Relaxed structures from a DFT study of the reaction Y* + SiCl4(g) → [1 Si in Y's place, with 1 Cl adsorbed]* + YCl3(g) at a top Y atom (originally bonded to 5 O) on bare bixbyite Y2O3(111)

They can include metastable forms and reference structures, such as a clean host or a free molecule. Learned potentials proposed many of the starting structures, and made any amorphous part.

A slab (ClO72SiY47), relaxed in r2SCAN+rVV10 with the first 40 atoms held:
121
Lattice="14.9658 0 0 -7.4829 12.9608 0 0 0 27.5" pbc="T T F"
O -0.028 6.558 6
O -1.793 9.699 6
O 1.81 9.658 6
O 3.585 6.307 6.317
O -3.818 6.697 6.316
O 0.222 12.912 6.317
O 9.199 3.11 6.449
O 7.665 6.412 6.45
O 10.955 0.029 6.457
O 5.573 3.434 6.451
O 2.027 3.454 6.459
O 9.457 9.473 6.458
Y -0.003 8.639 6.75
Y 7.278 2.026 6.811
Y 9.565 5.29 6.811
Y 5.596 5.64 6.811
Y -1.866 5.791 6.893
Y 3.394 8.45 6.894
Y -1.538 11.675 6.894
Y 11.103 2.109 7.04
Y 3.754 2.286 7.041
Y 1.62 5.534 7.039
Y 7.582 8.562 7.041
Y -3.504 8.785 7.039
Y 1.873 11.597 7.039
Y 0.318 2.337 7.259
Y -5.621 11.512 7.259
Y 5.294 12.068 7.259
O 1.976 0.774 7.368
O 13.301 1.325 7.368
O 7.161 10.857 7.368
O 5.379 0.816 7.641
O 11.563 4.25 7.64
O 5.496 7.889 7.642
O -0.355 4.382 7.806
O 3.86 10.463 7.805
O -3.515 11.071 7.805
O -1.696 7.598 8.076
O 1.743 7.694 8.076
O -0.058 10.624 8.076
O 7.564 2.306 8.977
O 5.696 5.271 8.979
O 9.215 5.379 9.004
O 10.986 1.919 9.212
O 3.621 2.481 9.21
O 7.826 8.561 9.221
O 2.006 5.136 9.347
O 2.027 12.137 9.294
O 0.278 2.103 9.438
O -4.042 8.647 9.387
O -5.8 11.654 9.448
O 5.515 12.168 9.438
Y 5.562 1.337 9.797
Y 13.13 1.416 9.815
Y 11.028 4.158 9.801
Y 5.819 7.458 9.83
Y 7.174 10.663 9.832
Y 2.124 0.894 9.878
Y 0.011 4.337 10.009
Y 7.456 4.32 10.01
Y -3.74 10.799 10.025
Y 3.74 10.816 10.01
Y 9.117 1.138 10.193
Y 3.936 4.489 10.208
Y 1.829 7.247 10.214
Y 9.389 7.291 10.242
Y -2.1 7.751 10.224
Y 0.312 10.939 10.193
O -2.009 3.52 10.636
O -0.287 6.502 10.64
O 1.984 9.489 10.567
O -1.675 9.945 10.616
O 5.445 9.471 10.661
O -3.45 12.948 10.686
O 7.115 0.075 10.792
O 11.352 6.143 10.815
O 3.948 6.718 10.852
O 5.777 3.221 11.047
O 7.398 6.355 11.058
O 9.286 3.336 11.17
O 13.115 0.993 11.965
O 1.704 1.09 12.014
O 7.532 10.97 11.962
O 9.498 0.329 12.163
O 0.301 4.192 12.205
O -3.97 10.52 12.249
O 3.694 11.105 12.228
O 3.455 4.312 12.335
O 1.637 7.418 12.522
O 9.585 7.729 12.469
O -1.973 7.835 12.7
O 0.317 10.768 12.668
Y 2.195 9.55 12.757
Y -1.852 10.099 12.792
Y 7.486 0.087 12.926
Y -1.645 3.136 12.904
Si 9.348 3.27 12.872
Y -0.228 6.252 12.886
Y 11.26 6.308 12.963
Y 5.59 9.994 12.996
Y -3.983 12.853 12.998
Y 11.474 0.175 13.079
Y 3.706 6.482 13.108
Y 9.017 9.923 13.147
Y 5.389 3.41 13.165
Y 7.634 6.58 13.201
Y 14.941 0.017 13.274
O 7.916 2.513 13.299
O 10.804 2.584 13.263
Y 1.849 2.94 13.285
O 9.346 4.89 13.304
O -1.926 12.197 13.511
O -2.026 5.15 13.592
O 5.724 5.534 13.584
O 3.995 8.585 13.563
O 3.881 1.969 13.737
O 7.256 8.648 13.686
O -0.081 2.086 14.004
O -5.713 11.904 14.025
O 5.62 11.976 14.008
Cl 1.758 5.358 14.898

A slab (ClO72SiY47), relaxed in r2SCAN+rVV10 with the first 40 atoms held:
121
Lattice="14.9658 0 0 -7.4829 12.9608 0 0 0 27.5" pbc="T T F"
O -0.028 6.558 6
O -1.793 9.699 6
O 1.81 9.658 6
O 3.585 6.307 6.317
O -3.818 6.697 6.316
O 0.222 12.912 6.317
O 9.199 3.11 6.449
O 7.665 6.412 6.45
O 10.955 0.029 6.457
O 5.573 3.434 6.451
O 2.027 3.454 6.459
O 9.457 9.473 6.458
Y -0.003 8.639 6.75
Y 7.278 2.026 6.811
Y 9.565 5.29 6.811
Y 5.596 5.64 6.811
Y -1.866 5.791 6.893
Y 3.394 8.45 6.894
Y -1.538 11.675 6.894
Y 11.103 2.109 7.04
Y 3.754 2.286 7.041
Y 1.62 5.534 7.039
Y 7.582 8.562 7.041
Y -3.504 8.785 7.039
Y 1.873 11.597 7.039
Y 0.318 2.337 7.259
Y -5.621 11.512 7.259
Y 5.294 12.068 7.259
O 1.976 0.774 7.368
O 13.301 1.325 7.368
O 7.161 10.857 7.368
O 5.379 0.816 7.641
O 11.563 4.25 7.64
O 5.496 7.889 7.642
O -0.355 4.382 7.806
O 3.86 10.463 7.805
O -3.515 11.071 7.805
O -1.696 7.598 8.076
O 1.743 7.694 8.076
O -0.058 10.624 8.076
O 7.56 2.295 8.984
O 5.68 5.261 8.979
O 9.207 5.355 8.997
O 10.988 1.922 9.222
O 3.621 2.494 9.208
O 7.817 8.567 9.214
O 2.02 12.118 9.314
O 0.28 2.107 9.436
O 2.022 5.13 9.351
O -4.05 8.655 9.359
O -5.808 11.659 9.437
O 5.51 12.163 9.452
Y 2.129 0.877 9.829
Y 5.565 1.332 9.798
Y 13.122 1.415 9.823
Y 11.031 4.184 9.827
Y 5.848 7.467 9.806
Y 7.186 10.664 9.875
Y 0.019 4.324 9.999
Y 7.46 4.315 10.013
Y -3.74 10.799 10.025
Y 3.734 10.806 10.022
Y 9.117 1.129 10.205
Y 3.944 4.481 10.22
Y 1.835 7.24 10.196
Y 9.391 7.288 10.221
Y -2.128 7.77 10.208
Y 0.277 10.916 10.215
O -1.991 3.53 10.648
O -0.26 6.513 10.569
O 1.965 9.455 10.613
O -1.707 9.966 10.643
O 4.024 0.001 10.663
O 5.442 9.462 10.675
O 7.109 0.062 10.799
O 11.34 6.167 10.838
O 3.966 6.737 10.822
O 7.375 6.336 11.046
O 5.752 3.226 11.058
O 9.285 3.343 11.177
O 13.099 1.013 11.977
O 1.683 1.078 11.962
O 7.538 10.961 12.005
O 9.482 0.328 12.181
O 0.32 4.235 12.226
O -4.012 10.571 12.213
O 3.676 11.1 12.243
O 3.428 4.38 12.407
O 9.513 7.75 12.361
O -1.912 7.823 12.521
O 1.673 7.315 12.664
O 0.286 10.735 12.717
Y -0.309 6.313 12.755
Y 2.182 9.548 12.791
Y 7.471 0.041 12.934
Y -1.671 3.171 12.913
Si 9.349 3.303 12.881
Y -1.961 10.066 12.885
Y 3.852 6.553 12.996
Y 5.619 10.012 13.009
Y -3.991 12.835 12.976
Y 11.459 0.185 13.087
Y -3.71 6.484 13.06
Y 1.847 2.853 13.161
Y 5.429 3.403 13.18
Y 7.677 6.594 13.188
O 7.9 2.563 13.303
O 10.797 2.591 13.272
O 9.37 4.923 13.307
Y 9.092 9.884 13.276
Y 7.447 12.959 13.274
O -1.952 12.202 13.503
O -2.039 5.202 13.574
O 5.758 5.529 13.588
O 4.003 8.613 13.59
O 3.874 1.981 13.701
O 7.251 8.642 13.706
O -0.06 2.115 13.988
O -5.717 11.955 14.024
O 5.609 11.994 14.021
Cl -3.745 8.712 14.903
